Relaxed structures from a DFT study of interstitial H in amorphous In-Ga-Zn oxide (In:Ga:Zn = 3:1:1)

They can include metastable forms and reference structures, such as a clean host or a free molecule. Learned potentials proposed many of the starting structures, and made any amorphous part.

A periodic cell (Ga14HIn42O98Zn14, charge +1), relaxed in r2SCAN:
169
Lattice="13.011 0 0 0 13.011 0 0 0 13.011" pbc="T T T"
Zn 1.043 8.178 0.121
O 5.112 9.781 0.179
In 6.129 0.863 0.495
In 1.351 2.897 0.457
O 12.531 9.416 0.494
O 2.54 4.696 0.729
In 8.798 11.387 0.786
In 11.173 3.383 0.91
Zn 6.569 8.699 0.914
Ga 3.625 10.792 0.882
O 12.81 0.271 1.044
In 4.336 3.566 1.05
O 6.208 5.132 1.122
In 0.262 11.287 1.227
In 7.587 3.52 1.34
Zn 10.856 8.861 1.339
O 9.466 4.578 1.518
O 10.067 1.646 1.558
O 2.24 11.805 1.598
O 4.866 12.347 1.604
O 8.01 9.676 1.73
O 10.672 11.282 1.771
O 7.689 12.909 1.757
O 5.823 2.401 1.87
O 12.956 3.177 1.932
O 1.274 7.566 1.925
Zn 11.278 0.264 2.134
O 2.679 2.235 2.064
In 2.175 5.857 2.482
O 3.453 9.591 2.503
O 6.007 7.773 2.645
In 3.202 0.289 2.679
Ga 5.799 5.938 2.766
O 4.103 5.116 2.89
Zn 8.858 1.234 2.988
O 10.359 8.712 3.194
O 0.048 10.463 3.172
O 7.973 3.156 3.312
In 6.305 12.273 3.268
In 1.63 9.045 3.442
Ga 4.863 9.014 3.452
In 1.126 2.597 3.649
In 8.124 8.966 3.713
In 10.911 10.716 3.793
In 9.671 4.346 3.903
O 11.531 5.327 3.857
O 1.587 4.58 3.975
O 6.109 10.311 3.968
O 11.711 12.798 4.012
O 8.859 6.391 4.093
Zn 10.707 7.076 4.11
O 4.703 0.282 4.189
O 1.656 0.525 4.248
O 8.92 10.811 4.402
O 7.774 0.343 4.475
O 9.946 2.251 4.539
O 6.109 5.33 4.466
O 1.727 7.264 4.622
In 4.264 4.347 4.916
In 0.504 11.858 4.865
In 0.219 5.735 5.062
In 7.656 2.318 5.198
O 4.385 8.591 5.171
O 3.113 2.596 5.285
O 1.55 10.096 5.347
In 11.314 1.139 5.597
O 13.009 2.502 5.552
O 7.386 8.377 5.646
Ga 4.449 1.297 5.657
In 7.559 6.175 5.735
O 11.948 7.419 5.693
Ga 8.359 11.916 5.742
O 11.765 10.667 5.82
O 8.456 4.116 5.931
O 5.682 2.684 5.999
In 5.67 9.938 6.139
In 2.99 7.582 6.326
In 1.675 1.353 6.44
In 0.04 9.082 6.402
O 6.633 11.868 6.445
O 3.639 5.545 6.465
O 9.883 12.772 6.505
O 0.113 12.984 6.792
O 3.524 0.426 7.016
O 11.011 4.857 6.963
O 0.717 5.222 7.009
H 7.132 0.809 7.251
Ga 9.579 3.824 7.349
O 8.924 10.555 7.284
Ga 10.688 11.024 7.315
O 7.689 1.599 7.389
O 9.019 6.724 7.369
O 10.695 2.282 7.484
In 12.556 3.556 7.5
O 6.527 5.504 7.499
In 11.129 6.807 7.537
O 1.376 8.092 7.585
O 4.07 10.437 7.646
In 8.306 8.667 7.677
In 2.508 4.568 7.922
O 11.299 9.103 7.892
In 6.385 3.396 7.978
O 1.462 2.706 8.085
O 4.27 7.596 8.056
O 6.439 9.475 8.12
Zn 6.779 11.405 8.349
Ga 3.656 12.118 8.347
In 9.55 0.754 8.411
Ga 5.018 5.997 8.508
O 8.446 3.972 8.8
O 4.495 4.16 8.772
Zn 0.052 12.624 8.765
O 11.014 12.023 8.887
Ga 4.642 9.174 8.952
O 1.984 12.054 9.212
In 8.019 5.979 9.333
O 8.072 12.5 9.309
O 5.254 12.246 9.387
O 11.934 6.935 9.517
O 12.304 3.804 9.597
O 2.38 5.818 9.599
In 1.464 7.724 9.622
O 8.802 7.892 9.676
Ga 11.583 8.776 9.672
O 6.342 2.504 9.965
O 6.072 6.36 9.982
Zn 6.546 0.598 10.09
O 3.349 1.813 10.109
O 3.011 9.066 10.145
O 12.744 0.941 10.158
In 1.327 2.344 10.195
O 9.505 1.722 10.308
O 0.215 9.405 10.272
Zn 11.291 2.402 10.399
O 5.443 9.264 10.642
In 9.458 11.617 10.575
Ga 4.665 2.916 10.736
Zn 8.159 3.137 10.827
O 10.495 9.766 10.8
In 1.947 10.804 10.928
In 12.598 5.37 10.978
O 8.138 5.073 11.408
In 5.763 11.093 11.514
O 1.196 3.975 11.56
In 8.676 8.617 11.592
Zn 3.327 0.584 11.734
In 2.727 5.542 11.717
O 0.985 6.878 11.664
O 4.584 4.412 11.813
Zn 12.064 10.208 11.825
O 6.687 12.857 11.845
Ga 4.012 8.744 11.854
O 7.995 10.536 11.864
O 0.264 11.693 11.947
In 6.035 5.987 12.032
O 3.671 11.739 11.952
Ga 12.794 0.512 12.173
O 1.52 1.301 12.163
O 11.575 2.014 12.307
O 4.142 7.006 12.339
O 10.033 12.424 12.346
O 11.214 4.924 12.431
O 4.548 1.926 12.493
Zn 9.58 1.266 12.551
O 7.917 2.325 12.679
O 2.457 9.54 12.721
O 7.409 7.388 12.755
In 9.41 5.922 12.903
O 10.153 7.833 12.887

A periodic cell (Ga14HIn42O98Zn14, charge +1), relaxed in HSE06:
169
Lattice="13.011 0 0 0 13.011 0 0 0 13.011" pbc="T T T"
Zn 1.05 8.167 0.13
O 5.097 9.791 0.172
In 6.129 0.866 0.504
In 1.375 2.911 0.459
O 12.536 9.41 0.5
O 2.574 4.693 0.724
In 8.765 11.382 0.789
In 11.183 3.346 0.897
Zn 6.548 8.692 0.924
Ga 3.623 10.796 0.882
O 12.79 0.21 1.022
In 4.353 3.568 1.055
O 6.204 5.129 1.128
In 0.299 11.261 1.212
In 7.596 3.535 1.343
Zn 10.824 8.913 1.348
O 9.49 4.549 1.486
O 10.079 1.618 1.566
O 2.251 11.822 1.585
O 4.861 12.368 1.613
O 7.974 9.689 1.745
O 10.631 11.218 1.771
O 7.669 12.901 1.765
O 5.84 2.414 1.855
O 12.961 3.137 1.91
O 1.329 7.564 1.936
Zn 11.274 0.213 2.119
O 2.682 2.238 2.067
In 2.187 5.84 2.467
O 3.445 9.624 2.529
O 5.944 7.77 2.635
In 3.194 0.298 2.681
Ga 5.785 5.94 2.766
O 4.098 5.108 2.912
Zn 8.848 1.24 2.989
O 10.331 8.714 3.224
O 0.058 10.467 3.16
O 7.994 3.147 3.308
In 6.286 12.295 3.278
In 1.632 9.049 3.452
Ga 4.853 9.027 3.466
In 1.121 2.605 3.645
In 8.121 9.052 3.726
In 10.926 10.708 3.801
In 9.698 4.316 3.918
O 1.54 4.591 3.936
O 11.538 5.318 3.884
O 6.098 10.331 3.974
O 11.707 12.784 4.016
O 8.884 6.301 4.11
Zn 10.688 7.063 4.122
O 4.689 0.299 4.188
O 1.649 0.536 4.242
O 8.939 10.861 4.397
O 7.753 0.359 4.485
O 9.951 2.243 4.549
O 6.113 5.337 4.463
O 1.703 7.295 4.651
In 4.292 4.354 4.933
In 0.502 11.866 4.866
In 0.223 5.751 5.059
In 7.659 2.325 5.2
O 4.381 8.612 5.187
O 3.119 2.62 5.285
O 1.524 10.108 5.343
O 13.005 2.493 5.55
In 11.316 1.133 5.598
O 7.409 8.373 5.609
Ga 4.439 1.314 5.655
In 7.58 6.165 5.723
O 11.941 7.414 5.713
Ga 8.365 11.934 5.748
O 11.769 10.659 5.825
O 5.689 2.682 6.004
O 8.463 4.093 5.952
In 5.67 9.951 6.138
In 2.99 7.589 6.329
In 1.672 1.37 6.433
O 3.614 5.558 6.439
In 0.042 9.071 6.398
O 6.643 11.856 6.444
O 9.885 12.778 6.516
O 0.127 12.991 6.782
O 3.514 0.436 7.004
O 11.002 4.853 7.048
O 0.718 5.199 6.982
H 7.135 0.824 7.261
O 8.934 10.542 7.263
Ga 10.692 11.013 7.317
O 7.692 1.607 7.402
Ga 9.576 3.802 7.373
O 9.013 6.745 7.371
O 10.703 2.271 7.496
In 12.56 3.557 7.503
O 6.535 5.509 7.473
In 11.115 6.812 7.542
O 1.381 8.099 7.586
O 4.082 10.449 7.643
In 8.297 8.672 7.664
In 2.507 4.583 7.91
O 11.313 9.103 7.897
In 6.386 3.41 7.981
O 1.472 2.718 8.077
O 4.257 7.588 8.071
O 6.435 9.468 8.097
Zn 6.767 11.407 8.349
Ga 3.657 12.127 8.336
In 9.554 0.74 8.418
Ga 5.045 6.003 8.492
O 4.495 4.188 8.73
O 8.428 3.989 8.807
Zn 0.064 12.626 8.758
Ga 4.633 9.179 8.941
O 11.007 12.016 8.886
O 1.994 12.038 9.204
In 8.036 5.99 9.335
O 8.086 12.481 9.318
O 5.253 12.263 9.371
O 11.906 6.924 9.521
O 12.353 3.78 9.61
O 2.322 5.8 9.596
In 1.474 7.726 9.618
O 8.777 7.907 9.673
Ga 11.584 8.766 9.671
O 6.332 2.506 9.962
O 6.094 6.332 9.971
Zn 6.558 0.593 10.092
O 3.337 1.844 10.13
O 3.003 9.069 10.14
O 12.774 0.94 10.159
In 1.324 2.368 10.192
O 9.508 1.737 10.287
O 0.217 9.381 10.271
Zn 11.307 2.381 10.397
O 5.421 9.297 10.628
In 9.452 11.585 10.584
Ga 4.675 2.902 10.767
Zn 8.161 3.149 10.828
O 10.501 9.752 10.807
In 1.957 10.804 10.918
In 12.627 5.364 10.966
O 8.178 5.1 11.411
In 5.748 11.099 11.523
O 1.217 3.978 11.574
In 8.657 8.601 11.595
Zn 3.313 0.595 11.744
In 2.736 5.539 11.701
O 0.994 6.869 11.662
O 4.595 4.418 11.806
Ga 4.006 8.754 11.845
Zn 12.088 10.188 11.818
O 7.987 10.518 11.865
O 0.28 11.684 11.924
O 3.663 11.745 11.941
O 6.658 12.856 11.854
In 6.034 5.995 12.021
Ga 12.813 0.503 12.168
O 1.514 1.319 12.175
O 11.566 1.982 12.305
O 4.14 7.008 12.29
O 9.977 12.409 12.35
O 11.266 4.91 12.432
O 4.551 1.93 12.506
Zn 9.574 1.258 12.552
O 7.924 2.342 12.686
O 7.359 7.414 12.73
O 2.457 9.545 12.718
In 9.473 5.897 12.889
O 10.104 7.832 12.921

A periodic cell (Ga14HIn42O98Zn14, charge -1), relaxed in r2SCAN:
169
Lattice="13.011 0 0 0 13.011 0 0 0 13.011" pbc="T T T"
Zn 1.061 8.137 0.119
O 5.101 9.781 0.171
In 1.356 2.891 0.409
In 6.122 0.882 0.49
O 12.55 9.372 0.515
O 2.544 4.703 0.739
In 8.764 11.38 0.845
In 11.149 3.391 0.88
Zn 6.577 8.719 0.898
Ga 3.62 10.794 0.863
O 12.808 0.268 1.022
In 4.323 3.567 1.026
O 6.191 5.155 1.137
In 0.288 11.285 1.179
Zn 10.902 8.77 1.341
In 7.551 3.544 1.373
O 9.436 4.608 1.524
O 2.253 11.839 1.549
O 10.062 1.682 1.573
O 4.881 12.344 1.596
O 10.678 11.31 1.736
O 8.038 9.64 1.755
O 7.67 12.924 1.791
O 5.784 2.41 1.883
O 12.942 3.175 1.866
O 1.281 7.547 1.929
O 2.66 2.228 2.021
Zn 11.275 0.277 2.106
In 2.192 5.849 2.513
O 3.428 9.615 2.496
In 3.225 0.301 2.65
O 5.967 7.773 2.601
Ga 5.776 5.953 2.78
O 4.105 5.092 2.94
Zn 8.85 1.238 3.003
O 0.087 10.479 3.113
O 10.439 8.692 3.171
O 7.955 3.14 3.332
In 6.306 12.248 3.296
In 1.621 9.018 3.439
Ga 4.849 9.025 3.42
In 1.084 2.573 3.571
In 8.17 8.864 3.725
In 10.908 10.712 3.711
O 11.476 5.305 3.835
In 9.64 4.356 3.9
O 1.521 4.544 3.931
O 6.12 10.275 3.933
O 8.793 6.599 4.044
O 11.705 12.809 3.993
O 4.709 0.27 4.178
O 1.661 0.523 4.18
Zn 10.706 7.076 4.178
O 8.942 10.75 4.438
O 7.793 0.32 4.501
O 9.946 2.243 4.543
O 6.14 5.377 4.48
O 1.734 7.209 4.6
In 0.514 11.837 4.811
In 4.359 4.322 4.965
In 0.192 5.665 5.062
O 4.376 8.547 5.127
In 7.718 2.31 5.258
O 3.168 2.584 5.255
O 1.515 10.05 5.332
O 0.006 2.546 5.485
In 11.35 1.168 5.592
O 11.764 10.562 5.65
Ga 4.494 1.277 5.659
O 11.955 7.293 5.708
O 7.398 8.408 5.7
Ga 8.347 11.898 5.744
O 8.541 4.244 5.821
In 7.592 6.215 5.776
O 5.712 2.667 5.999
In 5.716 9.814 6.138
In 1.701 1.392 6.342
In 2.98 7.561 6.315
In 12.999 9.001 6.378
O 6.615 11.749 6.372
O 3.633 5.51 6.483
O 9.92 12.791 6.514
O 0.153 0.011 6.665
O 3.521 0.395 6.975
O 10.952 4.777 7.048
O 0.717 5.168 7.007
Ga 10.755 11.153 7.071
O 8.017 2.056 7.345
Ga 9.485 3.692 7.349
O 9.013 6.755 7.389
O 9.033 10.629 7.359
O 10.774 2.216 7.521
In 12.534 3.523 7.526
O 6.5 5.469 7.496
O 1.394 8.116 7.57
O 4.085 10.395 7.617
In 11.174 6.691 7.693
In 8.416 8.731 7.711
O 11.214 8.786 7.806
In 2.497 4.53 7.937
O 1.474 2.659 8.04
In 6.445 3.381 8.002
O 4.356 7.598 7.96
O 6.486 9.483 8.155
Zn 6.669 11.439 8.297
Ga 3.652 12.076 8.293
In 9.356 0.848 8.426
O 11.988 11.191 8.416
Ga 4.968 5.964 8.507
Zn 0.254 12.601 8.656
O 4.5 4.101 8.777
O 8.514 4.102 8.89
Ga 4.619 9.139 8.938
O 2.052 12.027 9.226
In 7.97 6.043 9.304
Ga 11.691 9.617 9.336
O 7.85 12.598 9.266
O 5.158 12.224 9.404
H 10.407 12.578 9.394
O 12.291 6.689 9.467
O 12.407 3.622 9.646
O 2.53 5.849 9.569
In 1.292 7.62 9.604
O 8.751 7.914 9.697
O 6.324 2.531 9.99
O 6.016 6.354 9.981
Zn 6.372 0.629 10.076
O 12.736 0.825 10.107
O 3.314 1.832 10.101
O 2.953 8.966 10.123
In 1.266 2.317 10.163
Zn 11.254 2.265 10.342
O 0.199 9.381 10.337
O 9.407 1.808 10.384
O 5.387 9.267 10.632
Ga 4.62 2.97 10.683
O 10.45 9.998 10.695
In 9.212 11.801 10.66
Zn 8.119 3.214 10.858
In 1.912 10.74 10.91
In 12.599 5.292 10.984
O 1.251 3.969 11.544
O 8.066 5.104 11.474
In 5.708 11.094 11.505
In 8.745 8.682 11.563
Zn 3.312 0.58 11.697
In 2.755 5.559 11.714
O 1.022 6.822 11.712
O 4.595 4.421 11.825
Ga 3.974 8.72 11.826
O 6.641 12.861 11.824
Zn 11.983 10.08 11.869
O 7.93 10.54 11.904
O 3.63 11.728 11.943
In 6.054 6.015 12.042
O 0.209 11.63 11.954
Ga 12.778 0.468 12.141
O 1.49 1.278 12.123
O 11.574 1.988 12.279
O 11.175 4.924 12.426
O 4.167 7.012 12.388
O 9.883 12.492 12.439
O 4.521 1.924 12.479
Zn 9.529 1.342 12.569
O 7.84 2.343 12.727
O 7.454 7.433 12.739
O 2.447 9.526 12.72
O 10.204 7.851 12.83
In 9.377 5.959 12.904

A periodic cell (Ga14HIn42O98Zn14, charge -1), relaxed in HSE06:
169
Lattice="13.011 0 0 0 13.011 0 0 0 13.011" pbc="T T T"
Zn 1.071 8.133 0.128
O 5.094 9.789 0.169
In 1.376 2.909 0.416
In 6.122 0.884 0.497
O 12.555 9.377 0.512
O 2.578 4.703 0.739
In 11.153 3.362 0.863
Zn 6.566 8.705 0.912
Ga 3.622 10.797 0.864
In 8.735 11.363 0.862
O 12.794 0.224 1.006
In 4.34 3.567 1.014
O 6.18 5.148 1.141
In 0.323 11.271 1.168
Zn 10.905 8.773 1.337
In 7.555 3.555 1.378
O 9.447 4.589 1.506
O 2.266 11.852 1.541
O 10.069 1.671 1.585
O 4.874 12.365 1.603
O 12.938 3.138 1.845
O 8.02 9.63 1.783
O 10.635 11.295 1.755
O 7.647 12.909 1.799
O 5.795 2.421 1.867
O 1.323 7.547 1.939
O 2.659 2.233 2.025
Zn 11.27 0.241 2.093
In 2.204 5.842 2.507
O 3.422 9.637 2.514
In 3.218 0.312 2.649
O 5.903 7.768 2.59
Ga 5.758 5.953 2.78
Zn 8.833 1.228 2.995
O 4.095 5.096 2.975
O 0.104 10.49 3.101
O 10.47 8.694 3.174
O 7.971 3.135 3.33
In 6.282 12.258 3.303
In 1.625 9.024 3.445
Ga 4.84 9.037 3.434
In 1.069 2.576 3.564
In 8.199 8.866 3.743
In 10.926 10.705 3.715
In 9.663 4.307 3.907
O 1.453 4.556 3.881
O 11.452 5.292 3.869
O 6.1 10.294 3.941
O 8.779 6.655 4.045
O 11.708 12.801 4.002
O 4.699 0.294 4.173
O 1.658 0.537 4.173
Zn 10.698 7.071 4.185
O 7.78 0.317 4.504
O 6.156 5.376 4.47
O 8.967 10.736 4.454
O 9.941 2.219 4.557
O 1.719 7.227 4.617
In 0.516 11.847 4.809
In 4.395 4.327 4.984
In 0.193 5.678 5.062
O 4.367 8.564 5.142
In 7.735 2.305 5.263
O 3.177 2.612 5.27
O 1.496 10.06 5.323
O 0 2.533 5.479
In 11.352 1.157 5.599
Ga 4.486 1.295 5.656
O 11.955 7.286 5.717
O 7.384 8.412 5.701
O 11.775 10.556 5.652
Ga 8.352 11.892 5.738
O 8.57 4.248 5.809
In 7.608 6.219 5.763
O 5.729 2.661 5.999
In 5.718 9.818 6.136
In 1.699 1.414 6.337
In 2.983 7.557 6.315
In -0.001 8.988 6.366
O 6.631 11.732 6.373
O 3.621 5.514 6.466
O 9.913 12.782 6.523
O 0.174 0.017 6.655
O 3.513 0.406 6.963
O 0.719 5.139 6.979
O 10.947 4.78 7.13
Ga 10.754 11.142 7.062
O 8.03 2.07 7.345
Ga 9.483 3.686 7.357
O 9.014 6.777 7.392
O 9.045 10.601 7.359
O 10.777 2.211 7.518
In 12.533 3.524 7.537
O 6.511 5.465 7.462
O 1.399 8.107 7.562
O 4.089 10.402 7.612
In 11.174 6.707 7.701
In 8.383 8.732 7.712
O 11.271 8.789 7.809
In 2.497 4.542 7.929
O 1.478 2.673 8.039
In 6.453 3.39 8.002
O 4.337 7.583 7.98
O 6.47 9.479 8.15
Zn 6.659 11.441 8.297
Ga 3.651 12.083 8.278
In 9.353 0.845 8.432
O 11.954 11.225 8.428
Ga 5.005 5.965 8.484
Zn 0.266 12.598 8.648
O 4.507 4.125 8.752
O 8.489 4.112 8.88
Ga 4.599 9.142 8.93
O 2.06 12.01 9.215
In 7.994 6.048 9.304
Ga 11.693 9.645 9.333
O 7.86 12.585 9.275
O 5.155 12.24 9.383
H 10.404 12.59 9.422
O 12.295 6.672 9.468
O 2.461 5.82 9.576
In 1.279 7.617 9.596
O 12.427 3.611 9.657
O 8.741 7.922 9.7
O 6.314 2.528 9.976
O 6.048 6.332 9.964
Zn 6.38 0.62 10.08
O 12.768 0.829 10.114
O 3.302 1.861 10.116
O 2.937 8.962 10.12
In 1.267 2.338 10.168
Zn 11.268 2.244 10.345
O 0.201 9.387 10.321
O 9.409 1.828 10.366
O 5.358 9.296 10.622
Ga 4.627 2.971 10.69
O 10.455 9.995 10.701
In 9.211 11.78 10.668
Zn 8.114 3.215 10.86
In 1.923 10.738 10.898
In 12.617 5.288 10.98
O 8.088 5.114 11.476
In 5.694 11.095 11.516
O 1.253 3.974 11.563
In 8.73 8.669 11.568
Zn 3.306 0.595 11.708
In 2.755 5.561 11.701
O 1.026 6.82 11.716
O 4.6 4.43 11.811
Ga 3.966 8.726 11.818
O 6.61 12.857 11.835
Zn 12.009 10.082 11.857
O 7.924 10.522 11.906
O 0.237 11.627 11.944
O 3.624 11.734 11.933
In 6.056 6.019 12.026
Ga 12.801 0.465 12.14
O 1.491 1.301 12.139
O 11.557 1.956 12.28
O 4.17 7.011 12.343
O 11.205 4.913 12.43
O 4.532 1.935 12.48
O 9.823 12.474 12.454
Zn 9.523 1.328 12.572
O 7.845 2.352 12.739
O 7.426 7.439 12.723
O 2.452 9.532 12.717
O 10.168 7.839 12.846
In 9.408 5.934 12.893

A periodic cell (Ga14HIn42O98Zn14, charge +1), relaxed in r2SCAN:
169
Lattice="13.011 0 0 0 13.011 0 0 0 13.011" pbc="T T T"
Zn 1.062 8.172 0.113
O 5.099 9.785 0.178
In 6.146 0.88 0.469
In 1.363 2.885 0.465
O 12.563 9.425 0.461
O 2.558 4.688 0.736
In 8.835 11.362 0.792
In 11.171 3.369 0.897
Zn 6.567 8.712 0.91
Ga 3.602 10.793 0.857
O 12.813 0.289 1.034
In 4.346 3.559 1.028
O 6.194 5.122 1.119
In 0.267 11.306 1.217
Zn 10.963 8.758 1.309
In 7.579 3.514 1.353
O 10.068 1.648 1.561
O 9.457 4.574 1.558
O 2.248 11.841 1.564
O 4.881 12.345 1.591
O 7.707 12.901 1.745
O 7.967 9.707 1.772
O 10.698 11.335 1.772
O 5.815 2.39 1.869
O 12.952 3.163 1.924
O 1.278 7.548 1.913
O 2.691 2.211 2.071
Zn 11.295 0.286 2.152
In 2.168 5.838 2.495
O 3.418 9.605 2.482
O 5.977 7.771 2.614
In 3.238 0.27 2.698
Ga 5.781 5.941 2.754
O 4.094 5.113 2.926
Zn 8.836 1.191 2.979
O 10.483 8.697 3.136
O 0.081 10.465 3.151
In 6.326 12.18 3.199
O 7.97 3.081 3.318
In 1.617 9.015 3.443
Ga 4.83 9.006 3.412
In 1.139 2.569 3.638
In 8.162 8.814 3.696
In 10.938 10.69 3.759
In 9.685 4.251 3.894
O 11.458 5.305 3.876
O 1.513 4.566 3.951
O 8.761 6.676 4.016
O 6.042 10.281 4.023
O 11.747 12.777 4.015
Zn 10.688 7.069 4.112
O 4.757 0.202 4.247
O 1.696 0.492 4.259
O 6.151 5.331 4.441
O 8.933 10.698 4.368
O 7.737 0.251 4.509
O 9.948 2.162 4.53
O 1.653 7.231 4.624
In 4.343 4.34 4.939
In 0.524 11.825 4.868
In 0.173 5.687 5.073
O 4.305 8.465 5.09
In 7.71 2.276 5.245
O 3.114 2.616 5.251
O 1.526 10.042 5.359
O 0.023 2.487 5.529
In 11.356 1.11 5.611
Ga 4.431 1.338 5.622
In 7.59 6.175 5.728
O 11.904 7.361 5.719
O 7.321 8.368 5.705
Ga 8.443 11.861 5.674
O 8.568 4.22 5.788
O 11.752 10.638 5.812
O 5.702 2.667 5.984
H 6.031 12.361 5.979
In 5.626 9.672 6.154
In 2.927 7.518 6.319
In 1.678 1.341 6.431
In 13.005 9.037 6.401
O 6.623 11.727 6.405
O 3.638 5.509 6.479
O 9.899 12.749 6.471
O 0.129 12.954 6.78
O 3.541 0.413 6.982
O 10.943 4.765 7.038
O 0.7 5.205 7.023
O 8.882 10.589 7.222
O 8.041 2.032 7.331
Ga 9.487 3.649 7.336
Ga 10.677 11.01 7.31
O 9.007 6.759 7.355
O 10.81 2.202 7.504
In 12.54 3.532 7.518
O 6.544 5.446 7.469
In 11.101 6.715 7.56
O 1.348 8.069 7.589
O 4.082 10.407 7.62
In 8.332 8.689 7.681
In 2.505 4.537 7.936
O 11.232 9.093 7.889
In 6.451 3.358 7.988
O 4.327 7.596 7.976
O 1.464 2.683 8.075
O 6.447 9.472 8.146
In 9.469 0.768 8.345
Ga 3.632 12.095 8.312
Zn 6.724 11.365 8.405
Ga 5.037 5.971 8.466
Zn 0.025 12.617 8.75
O 4.515 4.135 8.773
O 8.547 4.071 8.896
O 10.982 12.011 8.875
Ga 4.612 9.146 8.957
O 1.971 12.022 9.175
In 8.033 6.012 9.337
O 5.22 12.257 9.35
O 8.034 12.491 9.265
O 11.929 6.923 9.524
O 12.359 3.756 9.635
O 2.404 5.823 9.587
In 1.419 7.7 9.625
O 8.826 7.916 9.68
Ga 11.542 8.766 9.665
O 6.072 6.385 9.949
O 6.355 2.499 9.964
Zn 6.519 0.598 10.059
O 3.329 1.83 10.1
O 2.995 9.032 10.123
O 12.745 0.915 10.155
In 1.3 2.359 10.198
O 0.189 9.401 10.247
O 9.482 1.677 10.295
Zn 11.268 2.35 10.353
O 5.421 9.277 10.638
In 9.451 11.657 10.557
Ga 4.657 2.942 10.685
Zn 8.18 3.15 10.816
O 10.483 9.786 10.801
In 1.943 10.796 10.902
In 12.581 5.347 11.002
O 8.09 5.078 11.462
In 5.761 11.089 11.538
O 1.202 3.985 11.584
In 8.688 8.633 11.601
Zn 3.328 0.596 11.72
In 2.731 5.539 11.715
O 0.976 6.865 11.661
O 4.587 4.418 11.793
Ga 4.006 8.737 11.845
Zn 12.065 10.227 11.801
O 6.675 12.862 11.815
O 7.991 10.548 11.867
O 0.278 11.696 11.941
O 3.664 11.743 11.93
In 6.042 5.988 12.011
Ga 12.791 0.515 12.163
O 1.517 1.307 12.151
O 11.561 2.012 12.284
O 4.146 7.004 12.336
O 10.038 12.42 12.339
O 11.187 4.924 12.448
O 4.555 1.934 12.473
Zn 9.581 1.262 12.551
O 7.919 2.325 12.684
O 7.404 7.409 12.75
O 2.456 9.54 12.696
In 9.378 5.915 12.929
O 10.164 7.808 12.87
